Relaxed structures: Fm-3m Au(111) on R-3c InF3(01-12)

4 cells of Au(111) on 1 of InF3(01-12), with [1-21] along [2-1-10]; the film is strained by +0.9% and −1.2% in the plane and +0.2% along its normal. The learned potential PET-MAD placed the film on the substrate, for up to three pairs of terminations. DFT then relaxed up to 6 Å on each side of the interface, with the rest of the substrate held and the rest of the film rigid, and the same atoms of each slab alone.

The interface (20 Au, 30 F and 10 In atoms), relaxed in r2SCAN+rVV10:
60
Lattice="5.0827 0 0 0 5.7461 0 0 0 44.8" pbc="T T F"
F 1.65 5.462 7.104
F 3.549 3.515 8.275
F 4.266 0.676 8.365
In 2.543 5.303 8.828
In 5.052 2.406 9.076
F 1.706 1.412 9.483
F 0.923 4.131 9.555
F 3.249 5.039 10.795
F 4.193 2.148 10.919
F 0.872 0.093 12.154
F 1.653 2.967 12.158
In 0 1.875 12.759
In 2.541 4.748 12.759
F 3.409 0.795 13.358
F 4.215 3.668 13.358
F 0.805 1.563 14.651
F 1.736 4.436 14.651
F 3.409 2.33 15.943
F 4.215 5.204 15.943
In 0 1.25 16.543
In 2.541 4.123 16.543
F 1.673 0.17 17.143
F 0.868 3.043 17.143
F 4.277 0.938 18.435
F 3.347 3.811 18.435
F 1.673 1.705 19.728
F 0.868 4.579 19.728
In 2.546 3.498 20.289
In 0.014 0.618 20.375
F 4.183 2.398 20.948
F 3.401 5.285 20.889
F 1.701 3.185 22.148
F 0.723 0.333 22.32
F 3.439 0.993 23.522
F 4.279 4.023 23.503
In 2.618 2.854 23.94
In 0.019 0.01 24.321
F 0.964 1.838 24.707
F 1.765 4.629 24.684
F 3.559 2.554 25.716
Au 4.93 5.571 27.18
Au 2.412 1.183 27.538
Au 2.464 4.167 27.534
Au 0.049 2.718 27.574
Au 3.34 2.666 29.846
Au 0.801 1.215 29.851
Au 0.814 4.123 29.859
Au 3.398 5.541 29.854
Au 4.209 1.224 32.205
Au 1.668 2.661 32.205
Au 4.209 4.097 32.205
Au 1.668 5.534 32.205
Au 2.519 1.219 34.58
Au 5.06 2.656 34.58
Au 2.519 4.093 34.58
Au 5.06 5.529 34.58
Au 0.827 1.22 37.012
Au 3.368 2.657 37.012
Au 0.827 4.093 37.012
Au 3.368 5.53 37.012

The slab of R-3c InF3(01-12) alone (30 F and 10 In atoms), relaxed in r2SCAN+rVV10:
40
Lattice="5.0827 0 0 0 5.7461 0 0 0 32" pbc="T T F"
F 1.65 5.462 6.552
F 3.549 3.515 7.723
F 4.266 0.676 7.812
In 2.543 5.303 8.276
In 5.052 2.406 8.523
F 1.706 1.412 8.931
F 0.923 4.131 9.002
F 3.249 5.039 10.243
F 4.193 2.148 10.367
F 0.872 0.093 11.601
F 1.653 2.967 11.606
In 0 1.875 12.206
In 2.541 4.748 12.206
F 3.409 0.795 12.806
F 4.215 3.668 12.806
F 0.805 1.563 14.098
F 1.736 4.436 14.098
F 3.409 2.33 15.391
F 4.215 5.204 15.391
In 0 1.25 15.991
In 2.541 4.123 15.991
F 1.673 0.17 16.59
F 0.868 3.043 16.59
F 4.277 0.938 17.883
F 3.347 3.811 17.883
F 1.673 1.705 19.175
F 0.868 4.579 19.175
In 5.08 0.625 19.739
In 2.533 3.494 19.805
F 4.213 2.407 20.363
F 3.427 5.285 20.357
F 0.862 0.35 21.593
F 1.814 3.216 21.748
F 4.123 4.126 22.964
F 3.355 1.097 23.052
In 0.009 0.099 23.437
In 2.526 2.951 23.718
F 0.804 1.826 24.133
F 1.498 4.732 24.246
F 3.444 2.785 25.424

The strained slab of Fm-3m Au(111) alone (20 Au atoms), relaxed in r2SCAN+rVV10:
20
Lattice="5.0827 0 0 0 5.7461 0 0 0 23.04" pbc="T T F"
Au 2.632 1.174 6.794
Au 0.091 2.611 6.794
Au 2.632 4.048 6.794
Au 0.09 5.484 6.794
Au 0.947 1.176 9.176
Au 3.488 2.612 9.176
Au 0.947 4.049 9.176
Au 3.488 5.485 9.176
Au 4.341 1.178 11.527
Au 1.8 2.614 11.527
Au 4.341 4.051 11.527
Au 1.8 5.487 11.527
Au 2.651 1.173 13.901
Au 0.109 2.61 13.901
Au 2.651 4.046 13.901
Au 0.109 5.483 13.901
Au 0.959 1.174 16.334
Au 3.501 2.61 16.334
Au 0.959 4.047 16.334
Au 3.501 5.483 16.334
